Relaxed crystal structures

Cs2Ti5O11 (C2/m), relaxed in r2SCAN+U:
{"group": "C2/m", "cell": {"a": 22.681, "b": 3.812, "c": 14.964, "beta": 118.62}, "sites": [["Cs", "4i", 0.0221, 0, 0.3341], ["Cs", "4i", 0.0914, 0, 0.026], ["Ti", "4i", 0.2478, 0, 0.8637], ["Ti", "4i", 0.2805, 0, 0.6841], ["Ti", "4i", 0.3086, 0, 0.5061], ["Ti", "4i", 0.3389, 0, 0.3298], ["Ti", "4i", 0.3655, 0, 0.1444], ["O", "4i", 0.1596, 0, 0.8596], ["O", "4i", 0.1891, 0, 0.6896], ["O", "4i", 0.217, 0, 0.5171], ["O", "4i", 0.245, 0, 0.3461], ["O", "4i", 0.2721, 0, 0.1711], ["O", "4i", 0.3076, 0, 0.9928], ["O", "4i", 0.3188, 0, 0.8187], ["O", "4i", 0.3486, 0, 0.6459], ["O", "4i", 0.3768, 0, 0.4746], ["O", "4i", 0.4045, 0, 0.2994], ["O", "4i", 0.4416, 0, 0.1467]]}

Cs2Ti5O11 (C2/m), relaxed in r2SCAN:
{"group": "C2/m", "cell": {"a": 22.631, "b": 3.804, "c": 14.944, "beta": 118.54}, "sites": [["Cs", "4i", 0.0223, 0, 0.3345], ["Cs", "4i", 0.0914, 0, 0.0264], ["Ti", "4i", 0.2479, 0, 0.8638], ["Ti", "4i", 0.2805, 0, 0.684], ["Ti", "4i", 0.3086, 0, 0.506], ["Ti", "4i", 0.3387, 0, 0.3298], ["Ti", "4i", 0.3655, 0, 0.1444], ["O", "4i", 0.1595, 0, 0.8598], ["O", "4i", 0.1889, 0, 0.6893], ["O", "4i", 0.2167, 0, 0.5168], ["O", "4i", 0.2447, 0, 0.346], ["O", "4i", 0.2717, 0, 0.1709], ["O", "4i", 0.3074, 0, 0.9927], ["O", "4i", 0.3189, 0, 0.8184], ["O", "4i", 0.3486, 0, 0.6457], ["O", "4i", 0.3767, 0, 0.4743], ["O", "4i", 0.4043, 0, 0.2992], ["O", "4i", 0.4415, 0, 0.1465]]}
